Relaxed structures from a DFT study of interstitial He at the intrinsic stacking fault on (111) in Ir (Fm-3m)

They can include metastable forms and reference structures, such as a clean host or a free molecule. Learned potentials proposed many of the starting structures, and made any amorphous part.

A guest at one site (HeIr132), relaxed in r2SCAN:
133
Lattice="8.1569 -4.7094 0 0 9.4187 0 0 0 24.4309" pbc="T T T"
Ir 2.719 0 -0.002
Ir 5.438 -3.14 2.213
Ir 1.36 -0.785 2.213
Ir 4.079 -0.785 2.213
Ir 6.798 -0.785 2.213
Ir 0.001 1.57 2.214
Ir 2.719 1.57 2.213
Ir 5.438 1.57 2.214
Ir 1.36 3.925 2.213
Ir 4.079 3.925 2.213
Ir 6.798 3.925 2.213
Ir 0 6.279 2.213
Ir 2.719 6.28 2.214
Ir 6.798 -3.923 4.428
Ir 2.719 -1.569 4.431
Ir 5.438 -1.57 4.431
Ir 1.361 0.785 4.431
Ir 4.078 0.785 4.431
Ir 6.797 0.786 4.428
Ir 0 3.139 4.428
Ir 2.719 3.14 4.431
Ir 5.439 3.139 4.428
Ir 1.361 5.494 4.428
Ir 4.078 5.494 4.428
Ir 0 7.849 4.431
Ir 0 4.71 6.641
Ir 5.438 4.71 6.641
Ir 4.079 -2.353 6.652
Ir 6.8 -2.356 6.652
Ir 0.001 -0.001 6.652
Ir 2.719 0 6.653
Ir 5.438 -0.001 6.652
Ir 1.361 2.355 6.652
Ir 4.078 2.355 6.652
Ir 6.795 2.353 6.652
Ir 2.719 4.713 6.652
Ir 1.359 7.065 6.652
Ir 8.154 -3.138 8.857
Ir 1.361 -0.784 8.871
Ir 4.077 -0.784 8.871
Ir 6.799 -0.781 8.858
Ir 2.719 1.568 8.871
Ir 5.441 1.572 8.857
Ir 1.356 3.924 8.858
Ir 4.083 3.924 8.858
Ir 6.796 3.928 8.858
Ir 0.003 6.276 8.858
Ir 2.719 6.276 8.857
Ir 5.436 6.276 8.858
Ir 2.719 -1.566 11.085
Ir 5.456 -1.58 11.052
Ir 1.363 0.783 11.085
Ir 4.076 0.783 11.085
Ir 6.791 0.78 11.073
Ir 0.008 3.137 11.073
Ir 5.43 3.137 11.073
Ir 8.139 3.129 11.052
Ir 2.719 3.161 11.052
Ir 1.358 5.503 11.073
Ir 4.08 5.503 11.073
Ir 6.804 5.489 11.073
Ir 8.151 -3.136 13.332
Ir 4.304 -0.915 13.338
Ir 6.841 -0.793 13.337
He 2.719 0 13.256
Ir 8.128 1.537 13.337
Ir 5.445 1.574 13.332
Ir 2.719 1.83 13.338
Ir 6.754 3.916 13.337
Ir 1.346 3.967 13.337
Ir 4.093 3.967 13.337
Ir 5.467 6.246 13.337
Ir 2.719 6.272 13.332
Ir 1.135 8.504 13.338
Ir 2.719 -1.567 15.538
Ir 1.362 0.784 15.538
Ir 4.077 0.784 15.538
Ir 6.806 -3.929 15.565
Ir 5.458 -1.581 15.592
Ir 6.79 0.78 15.565
Ir 0.008 3.135 15.565
Ir 5.43 3.135 15.565
Ir 8.138 3.129 15.592
Ir 2.719 3.162 15.592
Ir 1.36 5.504 15.565
Ir 4.079 5.504 15.565
Ir 4.081 -2.353 17.773
Ir 6.808 -2.36 17.785
Ir 2.719 0 17.758
Ir 5.438 -0.003 17.773
Ir 6.788 2.349 17.785
Ir 1.363 2.356 17.773
Ir 4.076 2.356 17.773
Ir 0 4.71 17.772
Ir 2.719 4.721 17.785
Ir 5.438 4.71 17.772
Ir 1.357 7.066 17.773
Ir 0.001 9.416 17.773
Ir 5.436 -3.139 19.992
Ir 1.362 -0.784 19.994
Ir 4.077 -0.784 19.994
Ir 6.796 -0.783 19.992
Ir 0.006 1.567 20
Ir 2.719 1.568 19.994
Ir 5.433 1.567 20
Ir 1.359 3.922 19.992
Ir 4.08 3.922 19.992
Ir 6.799 3.927 19.992
Ir 0.003 6.28 19.992
Ir 2.719 6.286 20
Ir 6.797 -3.924 22.211
Ir 2.719 -1.568 22.212
Ir 5.439 -1.57 22.21
Ir 1.361 0.785 22.212
Ir 4.078 0.785 22.212
Ir 6.799 0.785 22.211
Ir 0 3.141 22.211
Ir 2.719 3.141 22.21
Ir 5.439 3.141 22.211
Ir 1.359 5.494 22.211
Ir 4.079 5.494 22.211
Ir 0 7.849 22.21
Ir 4.079 -2.354 24.427
Ir 6.797 -2.354 24.428
Ir 0.001 0 24.427
Ir 5.438 0 24.427
Ir 1.36 2.354 24.427
Ir 4.078 2.354 24.427
Ir 6.798 2.355 24.428
Ir 0 4.71 24.427
Ir 2.719 4.709 24.428
Ir 5.438 4.71 24.427
Ir 1.36 7.065 24.427

A guest at one site (HeIr132), relaxed in r2SCAN:
133
Lattice="8.1569 -4.7094 0 0 9.4187 0 0 0 24.4309" pbc="T T T"
Ir 5.437 -3.139 2.21
Ir 1.359 -0.784 2.207
Ir 4.078 -0.783 2.207
Ir 6.798 -0.786 2.208
Ir 0 1.57 2.208
Ir 2.72 1.571 2.208
Ir 5.438 1.569 2.208
Ir 1.361 3.925 2.208
Ir 4.08 3.925 2.208
Ir 6.798 3.925 2.208
Ir 0 6.278 2.208
Ir 2.718 6.279 2.207
Ir 6.794 -3.922 4.422
Ir 2.707 -1.562 4.409
Ir 5.435 -1.566 4.423
Ir 8.156 -1.569 4.423
Ir 1.358 0.787 4.422
Ir 4.078 0.787 4.421
Ir 6.794 0.784 4.419
Ir 2.719 3.143 4.419
Ir 5.437 3.141 4.423
Ir 8.154 3.141 4.422
Ir 1.358 5.494 4.421
Ir 4.074 5.496 4.423
Ir 8.156 -4.708 6.638
Ir 4.056 -2.341 6.617
Ir 6.791 -2.348 6.637
Ir 2.716 0.004 6.641
Ir 5.435 0.003 6.645
Ir 8.153 0.002 6.639
Ir 6.793 2.35 6.635
Ir 1.362 2.361 6.635
Ir 4.075 2.358 6.639
Ir 2.715 4.711 6.645
Ir 5.429 4.712 6.637
Ir 1.356 7.065 6.641
Ir 5.402 -3.118 8.799
Ir 0.017 1.579 8.828
Ir 2.725 1.578 8.842
Ir 8.153 1.561 8.842
Ir 6.799 3.906 8.828
Ir 1.355 -0.782 8.861
Ir 4.075 -0.779 8.852
Ir 6.798 -0.781 8.864
Ir 5.435 1.575 8.858
Ir 1.354 3.925 8.858
Ir 4.075 3.923 8.864
Ir 2.712 6.28 8.852
Ir 6.661 -3.845 10.838
Ir 1.429 0.784 11.041
Ir 0.036 7.79 11.041
Ir 2.718 -1.569 11.092
Ir 5.424 -1.551 11.078
Ir 4.086 0.794 11.075
Ir 6.788 0.793 11.085
Ir 0 3.121 11.101
Ir 2.708 3.144 11.085
Ir 5.455 3.15 11.101
Ir 1.356 5.484 11.075
Ir 4.056 5.497 11.078
He 7.593 -4.383 12.183
Ir 5.463 -3.154 13.324
Ir 1.361 -0.785 13.348
Ir 4.084 -0.783 13.342
Ir 6.8 -0.797 13.336
Ir 5.427 1.549 13.349
Ir 2.73 1.559 13.333
Ir 1.373 3.946 13.349
Ir 4.091 3.929 13.336
Ir 0.015 6.275 13.333
Ir 2.721 6.274 13.342
Ir 0.076 1.691 13.5
Ir 6.731 3.799 13.5
Ir 6.806 -3.929 15.574
Ir 2.735 -1.579 15.568
Ir 5.447 -1.581 15.555
Ir 1.382 0.769 15.582
Ir 4.086 0.774 15.569
Ir 6.806 0.776 15.564
Ir 2.731 3.137 15.564
Ir 5.426 3.117 15.613
Ir 0.014 3.162 15.613
Ir 1.373 5.493 15.569
Ir 4.093 5.493 15.555
Ir 0.026 7.839 15.582
Ir 4.085 -2.358 17.781
Ir 6.804 -2.356 17.781
Ir 0.011 -0.006 17.781
Ir 2.732 -0.007 17.786
Ir 5.446 -0.007 17.777
Ir 4.079 2.347 17.788
Ir 6.806 2.347 17.785
Ir 1.371 2.352 17.785
Ir 0.007 4.713 17.788
Ir 2.73 4.707 17.777
Ir 5.443 4.706 17.781
Ir 1.373 7.057 17.786
Ir 5.444 -3.142 19.995
Ir 1.365 -0.788 20
Ir 4.088 -0.789 20.003
Ir 6.803 -0.787 20
Ir 0.006 1.568 19.998
Ir 2.721 1.563 20.005
Ir 5.442 1.565 19.999
Ir 1.366 3.924 19.999
Ir 4.083 3.921 20
Ir 6.803 3.921 19.998
Ir 0.007 6.282 20.005
Ir 2.727 6.274 20.003
Ir 6.8 -3.926 22.211
Ir 2.724 -1.572 22.213
Ir 5.443 -1.571 22.213
Ir 1.362 0.782 22.215
Ir 4.083 0.782 22.213
Ir 6.801 0.784 22.212
Ir 0.004 3.138 22.212
Ir 2.722 3.137 22.212
Ir 5.442 3.137 22.212
Ir 1.365 5.492 22.213
Ir 4.083 5.492 22.213
Ir 0.004 7.849 22.215
Ir 4.081 -2.356 24.427
Ir 6.8 -2.356 24.426
Ir 0.002 -0.001 24.426
Ir 2.721 -0.001 24.426
Ir 5.441 -0.001 24.426
Ir 1.362 2.354 24.427
Ir 4.081 2.354 24.425
Ir 6.8 2.354 24.427
Ir 0.003 4.709 24.425
Ir 2.722 4.708 24.426
Ir 5.44 4.708 24.426
Ir 1.362 7.063 24.426

A guest at one site (HeIr132), relaxed in r2SCAN:
133
Lattice="8.1569 -4.7094 0 0 9.4187 0 0 0 24.4309" pbc="T T T"
Ir 4.078 -2.355 0
Ir 6.798 -2.356 -0.001
Ir 2.719 -0.002 0
Ir 5.439 -0.002 0
Ir 1.361 2.352 0.003
Ir 4.077 2.352 0.003
Ir 6.797 2.353 -0.001
Ir 0 4.709 -0.001
Ir 2.719 4.707 0
Ir 5.438 4.709 -0.001
Ir 1.36 7.063 0
Ir 0 9.417 0
Ir 5.439 -3.139 2.214
Ir 4.079 -0.786 2.213
Ir 6.798 -0.785 2.212
Ir 0 1.569 2.215
Ir 2.719 1.57 2.214
Ir 5.438 1.569 2.215
Ir 1.36 3.924 2.215
Ir 4.079 3.924 2.215
Ir 6.798 3.925 2.212
Ir 0 6.279 2.214
Ir 2.719 6.28 2.213
Ir 1.36 8.633 2.213
Ir 6.799 -3.922 4.426
Ir 2.719 -1.567 4.429
Ir 5.436 -1.568 4.427
Ir 1.359 0.786 4.429
Ir 4.079 0.786 4.429
Ir 6.796 0.787 4.426
Ir 0 3.141 4.427
Ir 2.719 3.14 4.429
Ir 5.438 3.141 4.427
Ir 1.36 5.495 4.427
Ir 4.078 5.495 4.427
Ir 0.002 7.851 4.427
Ir 8.155 -4.707 6.648
Ir 4.08 -2.354 6.645
Ir 6.797 -2.351 6.645
Ir 2.719 0.001 6.646
Ir 5.44 0.002 6.648
Ir 8.152 0.007 6.638
Ir 1.358 2.36 6.647
Ir 4.08 2.36 6.647
Ir 6.798 2.359 6.645
Ir 2.719 4.713 6.645
Ir 5.443 4.716 6.638
Ir 1.359 7.065 6.645
Ir 2.719 1.576 8.848
Ir 1.35 3.932 8.845
Ir 4.089 3.932 8.845
Ir 5.438 -3.135 8.854
Ir 8.156 -3.136 8.856
Ir 1.361 -0.785 8.852
Ir 4.077 -0.785 8.852
Ir 6.802 -0.78 8.858
Ir 5.439 1.574 8.856
Ir 6.794 3.929 8.858
Ir 0 6.283 8.854
Ir 2.719 6.283 8.861
Ir 1.331 0.766 11.042
Ir 4.107 0.766 11.042
Ir 2.719 3.221 11.011
Ir 6.796 -3.914 11.076
Ir 2.719 -1.559 11.083
Ir 5.446 -1.573 11.059
Ir 8.155 -1.568 11.08
Ir 6.8 0.796 11.076
Ir 5.44 3.141 11.08
Ir 8.149 3.137 11.059
Ir 1.345 5.508 11.073
Ir 4.094 5.508 11.073
Ir 2.719 1.757 13.041
Ir 5.459 -3.142 13.335
Ir 4.122 -0.859 13.294
Ir 6.798 -0.774 13.336
Ir 0.021 1.559 13.346
Ir 5.417 1.559 13.346
Ir 8.137 1.567 13.335
Ir 1.348 3.95 13.326
Ir 4.09 3.95 13.326
Ir 6.798 3.936 13.336
Ir 2.719 6.283 13.343
Ir 1.316 8.56 13.294
He 2.719 0.67 14.332
Ir 0.013 3.133 15.55
Ir 2.719 3.103 15.543
Ir 5.425 3.133 15.55
Ir 5.439 -1.585 15.557
Ir 6.82 0.769 15.565
Ir 1.357 5.486 15.556
Ir 4.082 5.486 15.556
Ir 6.776 5.478 15.565
Ir -0.001 7.834 15.557
Ir 2.719 7.839 15.561
Ir 1.232 0.771 15.7
Ir 4.207 0.771 15.7
Ir 6.797 -2.36 17.781
Ir 2.719 -0.011 17.792
Ir 5.462 -0.017 17.811
Ir 6.798 2.349 17.781
Ir 1.364 2.36 17.79
Ir 4.075 2.36 17.79
Ir 0.007 4.703 17.778
Ir 2.719 4.705 17.771
Ir 5.431 4.703 17.778
Ir 8.134 4.693 17.811
Ir 1.362 7.056 17.775
Ir 4.076 7.056 17.775
Ir 8.154 -3.143 20.009
Ir 4.081 -0.793 20.008
Ir 6.799 -0.79 20
Ir 2.719 1.568 20.005
Ir 5.441 1.566 20.009
Ir 1.358 3.921 20.002
Ir 4.08 3.921 20.002
Ir 6.796 3.919 20
Ir 0.003 6.275 19.999
Ir 2.719 6.271 19.998
Ir 5.435 6.275 19.999
Ir 1.358 8.626 20.008
Ir 5.44 -1.574 22.217
Ir 1.359 0.782 22.216
Ir 4.079 0.782 22.216
Ir 6.799 0.78 22.216
Ir 0.005 3.135 22.222
Ir 2.719 3.138 22.216
Ir 5.433 3.135 22.222
Ir 8.155 3.135 22.217
Ir 1.359 5.493 22.219
Ir 4.079 5.493 22.219
Ir 6.797 5.49 22.216
Ir 2.719 7.844 22.212

A guest at one site (HeIr132), relaxed in r2SCAN:
133
Lattice="8.1569 -4.7094 0 0 9.4187 0 0 0 24.4309" pbc="T T T"
Ir 4.079 -2.354 0.001
Ir 6.798 -2.355 0.001
Ir -0.001 -0.001 0
Ir 2.719 0.001 0.001
Ir 5.439 -0.001 0
Ir 1.36 2.355 0.001
Ir 4.078 2.355 0.001
Ir 6.797 2.354 0.001
Ir 0.001 4.709 0.001
Ir 2.719 4.711 0
Ir 5.437 4.709 0.001
Ir 1.36 7.065 0.001
Ir 5.438 -3.14 2.217
Ir 1.36 -0.785 2.217
Ir 4.079 -0.785 2.217
Ir 6.798 -0.785 2.217
Ir 0 1.57 2.217
Ir 2.719 1.57 2.217
Ir 5.438 1.57 2.217
Ir 1.36 3.925 2.217
Ir 4.079 3.925 2.217
Ir 6.798 3.925 2.217
Ir 0 6.279 2.217
Ir 2.719 6.279 2.217
Ir 6.798 -3.925 4.433
Ir 2.719 -1.569 4.434
Ir 5.439 -1.57 4.433
Ir 1.36 0.785 4.433
Ir 4.079 0.785 4.433
Ir 6.798 0.785 4.433
Ir 0.001 3.139 4.434
Ir 2.719 3.14 4.433
Ir 5.438 3.139 4.434
Ir 1.36 5.495 4.433
Ir 4.079 5.495 4.433
Ir 0 7.849 4.433
Ir 4.079 -2.355 6.655
Ir 6.798 -2.355 6.655
Ir 2.719 0 6.654
Ir 5.44 -0.001 6.653
Ir 1.36 2.355 6.654
Ir 4.079 2.355 6.654
Ir 6.798 2.354 6.655
Ir 0.001 4.71 6.655
Ir 2.719 4.711 6.653
Ir 5.438 4.71 6.655
Ir 8.156 4.708 6.653
Ir 1.359 7.064 6.655
Ir 5.438 -3.14 8.865
Ir 1.36 -0.783 8.865
Ir 4.079 -0.783 8.865
Ir 6.797 -0.784 8.867
Ir 0.002 1.569 8.865
Ir 2.719 1.57 8.868
Ir 5.437 1.569 8.865
Ir 1.361 3.924 8.865
Ir 4.077 3.924 8.865
Ir 6.799 3.925 8.867
Ir 0 6.279 8.865
Ir 2.719 6.278 8.867
Ir 5.44 -1.57 11.077
Ir 1.364 0.787 11.076
Ir 4.075 0.787 11.076
Ir 6.799 0.783 11.077
Ir -0.001 3.14 11.075
Ir 2.719 3.135 11.076
Ir 5.439 3.14 11.075
Ir 8.155 3.14 11.077
Ir 1.361 5.496 11.077
Ir 4.078 5.496 11.077
Ir 6.797 5.493 11.077
Ir 2.719 7.848 11.075
Ir 5.438 -3.14 13.319
Ir 8.151 -3.132 13.307
Ir 4.075 -0.794 13.307
Ir 6.805 -0.789 13.325
Ir 5.445 1.578 13.307
Ir 1.35 3.926 13.307
Ir 4.089 3.926 13.307
Ir 6.79 3.92 13.325
Ir 0 6.279 13.319
Ir 2.719 6.288 13.325
Ir 1.363 8.624 13.307
Ir 2.719 1.57 13.357
Ir 5.454 -1.607 15.546
Ir 1.158 0.669 15.5
Ir 4.28 0.669 15.5
Ir 6.838 0.79 15.546
Ir 8.141 3.102 15.546
Ir 2.719 3.372 15.5
Ir 1.335 5.527 15.546
Ir 4.103 5.527 15.546
Ir 6.758 5.499 15.546
Ir 2.719 -1.556 15.551
Ir 0.012 3.133 15.551
Ir 5.426 3.133 15.551
He 2.719 1.57 15.987
Ir 6.802 -2.358 17.773
Ir 4.079 -2.349 17.773
Ir 2.719 -0.03 17.805
Ir 5.447 -0.005 17.777
Ir 1.334 2.37 17.805
Ir 4.105 2.37 17.805
Ir 6.794 2.352 17.773
Ir 0.005 4.707 17.773
Ir 2.719 4.719 17.777
Ir 5.434 4.707 17.773
Ir 8.149 4.705 17.777
Ir 1.359 7.069 17.773
Ir 5.438 -3.14 19.997
Ir 8.153 -3.143 19.998
Ir 4.084 -0.787 19.998
Ir 6.801 -0.786 20
Ir 2.719 1.57 19.99
Ir 5.443 1.566 19.998
Ir 1.361 3.93 19.998
Ir 4.078 3.93 19.998
Ir 6.795 3.923 20
Ir 0 6.279 19.997
Ir 2.719 6.282 20
Ir 1.355 8.632 19.998
Ir 6.799 -3.924 22.212
Ir 2.719 -1.567 22.217
Ir 5.437 -1.569 22.212
Ir 1.36 0.785 22.216
Ir 4.079 0.785 22.216
Ir 6.797 0.785 22.212
Ir 0.003 3.138 22.217
Ir 2.719 3.139 22.216
Ir 5.436 3.138 22.217
Ir 1.36 5.493 22.212
Ir 4.079 5.493 22.212
Ir 0.001 7.85 22.212

A guest at one site (HeIr132), relaxed in r2SCAN:
133
Lattice="8.1569 -4.7094 0 0 9.4187 0 0 0 24.4309" pbc="T T T"
He 1.677 0.602 1.738
Ir 4.055 -0.771 2.202
Ir 6.781 -0.759 2.218
Ir 8.125 1.532 2.228
Ir 5.467 1.564 2.217
Ir 1.342 3.93 2.22
Ir 6.784 3.937 2.22
Ir 4.095 3.971 2.228
Ir 2.739 6.257 2.217
Ir 5.407 6.281 2.218
Ir 8.019 -3.06 2.257
Ir 2.883 1.764 2.269
Ir 1.274 8.395 2.269
Ir 5.421 -1.56 4.447
Ir 1.343 0.795 4.424
Ir 6.787 -3.918 4.451
Ir 2.714 -1.562 4.451
Ir 8.146 -1.564 4.451
Ir 4.069 0.786 4.451
Ir 6.784 0.786 4.453
Ir 5.433 3.148 4.455
Ir 8.129 3.134 4.476
Ir 2.71 3.167 4.476
Ir 1.35 5.495 4.455
Ir 4.071 5.505 4.453
Ir 6.786 -2.348 6.675
Ir 2.712 0.004 6.666
Ir 5.429 0.007 6.672
Ir 8.145 0.007 6.674
Ir 1.35 2.363 6.668
Ir 4.07 2.361 6.678
Ir 6.785 2.356 6.677
Ir 2.712 4.72 6.677
Ir 5.426 4.716 6.674
Ir 8.145 4.713 6.668
Ir 1.35 7.068 6.678
Ir 4.068 7.069 6.672
Ir 5.43 -3.135 8.885
Ir 8.149 -3.135 8.88
Ir 1.352 -0.779 8.883
Ir 4.07 -0.78 8.884
Ir 6.79 -0.78 8.885
Ir 2.71 1.573 8.883
Ir 5.427 1.573 8.889
Ir 8.147 1.577 8.888
Ir 1.351 3.928 8.882
Ir 4.068 3.929 8.888
Ir 6.79 3.93 8.882
Ir 2.711 6.288 8.889
Ir 6.792 -3.921 11.094
Ir 2.712 -1.564 11.097
Ir 5.43 -1.565 11.094
Ir 8.151 -1.567 11.094
Ir 1.352 0.79 11.093
Ir 4.07 0.788 11.097
Ir 6.791 0.788 11.095
Ir 2.712 3.143 11.095
Ir 5.431 3.144 11.094
Ir 8.15 3.144 11.095
Ir 1.352 5.498 11.094
Ir 4.072 5.498 11.095
Ir 5.434 -3.138 13.336
Ir 8.152 -3.137 13.336
Ir 4.074 -0.783 13.337
Ir 6.794 -0.783 13.336
Ir 2.716 1.573 13.337
Ir 5.435 1.572 13.337
Ir 8.153 1.572 13.337
Ir 1.356 3.926 13.336
Ir 4.075 3.927 13.337
Ir 6.794 3.927 13.336
Ir 2.716 6.281 13.337
Ir 1.356 8.635 13.337
Ir 6.796 -3.924 15.546
Ir 2.718 -1.569 15.546
Ir 5.436 -1.569 15.547
Ir 8.156 -1.569 15.546
Ir 1.358 0.786 15.546
Ir 4.077 0.786 15.546
Ir 6.796 0.786 15.548
Ir 2.717 3.139 15.545
Ir 5.437 3.14 15.547
Ir 1.358 5.495 15.547
Ir 4.077 5.495 15.548
Ir 0 7.851 15.545
Ir 4.078 -2.355 17.759
Ir 6.796 -2.354 17.758
Ir 0 0.001 17.759
Ir 2.719 0 17.758
Ir 5.438 0.001 17.759
Ir 1.359 2.354 17.759
Ir 4.079 2.356 17.76
Ir 6.8 2.356 17.756
Ir 0 4.709 17.759
Ir 2.719 4.707 17.756
Ir 5.438 4.71 17.759
Ir 1.359 7.063 17.76
Ir 5.441 -3.141 19.983
Ir 4.078 -0.785 19.975
Ir 6.8 -0.787 19.983
Ir -0.001 1.57 19.979
Ir 2.72 1.57 19.977
Ir 5.438 1.569 19.98
Ir 1.36 3.921 19.976
Ir 4.078 3.924 19.981
Ir 6.801 3.925 19.976
Ir 0 6.28 19.981
Ir 2.72 6.279 19.98
Ir 1.359 8.633 19.977
Ir 6.798 -3.925 22.201
Ir 5.44 -1.571 22.195
Ir 1.357 0.787 22.202
Ir 4.093 0.793 22.184
Ir 6.802 0.783 22.197
Ir 0 3.139 22.201
Ir 2.723 3.14 22.199
Ir 5.445 3.142 22.193
Ir 1.361 5.487 22.193
Ir 4.082 5.492 22.197
Ir 0.002 7.845 22.199
Ir 2.719 7.833 22.184
Ir 2.777 -0.033 24.317
Ir 6.8 -2.356 24.422
Ir 5.437 0.003 24.419
Ir 8.155 -0.006 24.418
Ir 1.359 2.372 24.409
Ir 4.088 2.361 24.412
Ir 6.804 2.354 24.417
Ir 2.723 4.705 24.417
Ir 5.443 4.714 24.418
Ir 8.142 4.701 24.409
Ir 1.359 7.053 24.412
Ir 4.075 7.064 24.419
